Relaxed structures from a DFT study of rutile TiO2 with 2 Al for Ti and 1 O vacancy in 16 formula units; lowest arrangement found, (001) film clamped to the lattice of RuO2

They can include metastable forms, forms that only their symmetry keeps from distorting, and reference structures, such as a clean host or a free molecule. Many lattices were held, and may come from another functional. Learned potentials proposed many of the starting structures, and made any amorphous part.

A crystal, started in the rutile structure (RuO2), loosely relaxed in PBEsol with the lattice free:
{"group": "P4_2/mnm", "cell": {"a": 4.466, "c": 3.094}, "sites": [["O", "4f", 0.1939, 0.1939, 0], ["Ru", "2b", 0, 0, 0.5]]}

A crystal, started in the rutile structure (Al2Ti14O31), relaxed in PBEsol while clamped as a (001) film:
{"group": "Cm", "cell": {"a": 11.931, "b": 12.509, "c": 8.733, "beta": 133.09}, "sites": [["Al", "2a", 0.124, 0, 0.4913], ["Al", "2a", 0.366, 0, 0.4913], ["O", "2a", 0.088, 0.5, 0.7094], ["O", "2a", 0.1202, 0, 0.7095], ["O", "2a", 0.1484, 0, 0.2981], ["O", "2a", 0.3388, 0, 0.6788], ["O", "2a", 0.34, 0.5, 0.6812], ["O", "2a", 0.4045, 0, 0.3165], ["O", "2a", 0.4107, 0.5, 0.3164], ["O", "4b", 0.0938, 0.2443, 0.1888], ["O", "4b", 0.12, 0.3519, 0.4894], ["O", "4b", 0.1218, 0.1506, 0.4949], ["O", "4b", 0.1224, 0.0966, 0.9911], ["O", "4b", 0.1276, 0.403, 0.0186], ["O", "4b", 0.1485, 0.25, 0.7982], ["O", "4b", 0.3441, 0.25, 0.1894], ["O", "4b", 0.3674, 0.4034, 0.991], ["O", "4b", 0.3681, 0.3519, 0.4892], ["O", "4b", 0.3716, 0.1507, 0.4949], ["O", "4b", 0.3898, 0.097, 0.0187], ["O", "4b", 0.3986, 0.2488, 0.7985], ["Ti", "2a", 0.0061, 0, 0.0134], ["Ti", "2a", 0.1326, 0.5, 0.5537], ["Ti", "2a", 0.2603, 0.5, 0.0313], ["Ti", "2a", 0.2698, 0, 0.0313], ["Ti", "2a", 0.4199, 0.5, 0.5537], ["Ti", "2a", 0.476, 0, 0.9533], ["Ti", "4b", 0.1201, 0.2486, 0.9924], ["Ti", "4b", 0.2434, 0.2444, 0.4902], ["Ti", "4b", 0.3706, 0.2514, 0.9923], ["Ti", "4b", 0.4935, 0.25, 0.4904]]}

A crystal, started in the rutile structure (RuO2), loosely relaxed in r2SCAN+rVV10 with the lattice free:
{"group": "P4_2/mnm", "cell": {"a": 4.466, "c": 3.106}, "sites": [["O", "4f", 0.1946, 0.1946, 0], ["Ru", "2b", 0, 0, 0.5]]}

A crystal, started in the rutile structure (Al2Ti14O31), relaxed in r2SCAN+rVV10 while clamped as a (001) film:
{"group": "Fmm2", "cell": {"a": 11.946, "b": 12.512, "c": 12.752}, "sites": [["Al", "8d", 0.1208, 0, 0.7555], ["O", "4a", 0, 0, 0.1606], ["O", "4a", 0, 0, 0.6621], ["O", "4a", 0, 0, 0.8518], ["O", "8b", 0.25, 0.25, 0.1022], ["O", "8b", 0.25, 0.25, 0.4066], ["O", "8c", 0, 0.2438, 0.9068], ["O", "8c", 0, 0.2485, 0.602], ["O", "8d", 0.2341, 0, 0.647], ["O", "8d", 0.2459, 0, 0.8432], ["O", "16e", 0.1189, 0.097, 0.4919], ["O", "16e", 0.1241, 0.1482, 0.2569], ["O", "16e", 0.1249, 0.1502, 0.7537], ["O", "16e", 0.1274, 0.0966, 0.0059], ["Ti", "4a", 0, 0, 0.5248], ["Ti", "4a", 0, 0, 0.9942], ["Ti", "8b", 0.25, 0.25, 0.256], ["Ti", "8c", 0, 0.2438, 0.7561], ["Ti", "8d", 0.1435, 0, 0.225], ["Ti", "8d", 0.2454, 0, 0.4857], ["Ti", "16e", 0.1247, 0.2485, 0.005]]}

A crystal, started in the rutile structure (RuO2), loosely relaxed in LDA with the lattice free:
{"group": "P4_2/mnm", "cell": {"a": 4.43, "c": 3.077}, "sites": [["O", "4f", 0.1937, 0.1937, 0], ["Ru", "2b", 0, 0, 0.5]]}

A crystal, started in the rutile structure (Al2Ti14O31), relaxed in LDA while clamped as a (001) film:
{"group": "Fmm2", "cell": {"a": 11.844, "b": 12.415, "c": 12.646}, "sites": [["Al", "8d", 0.1208, 0, 0.7556], ["O", "4a", 0, 0, 0.1605], ["O", "4a", 0, 0, 0.6616], ["O", "4a", 0, 0, 0.8524], ["O", "8b", 0.25, 0.25, 0.1025], ["O", "8b", 0.25, 0.25, 0.4067], ["O", "8c", 0, 0.2439, 0.907], ["O", "8c", 0, 0.2487, 0.6024], ["O", "8d", 0.2332, 0, 0.6461], ["O", "8d", 0.2471, 0, 0.8428], ["O", "16e", 0.1189, 0.0972, 0.4915], ["O", "16e", 0.1239, 0.148, 0.2568], ["O", "16e", 0.125, 0.1505, 0.754], ["O", "16e", 0.1276, 0.0966, 0.0061], ["Ti", "4a", 0, 0, 0.5239], ["Ti", "4a", 0, 0, 0.9954], ["Ti", "8b", 0.25, 0.25, 0.256], ["Ti", "8c", 0, 0.2445, 0.7561], ["Ti", "8d", 0.1439, 0, 0.2244], ["Ti", "8d", 0.2455, 0, 0.486], ["Ti", "16e", 0.1247, 0.2488, 0.0051]]}
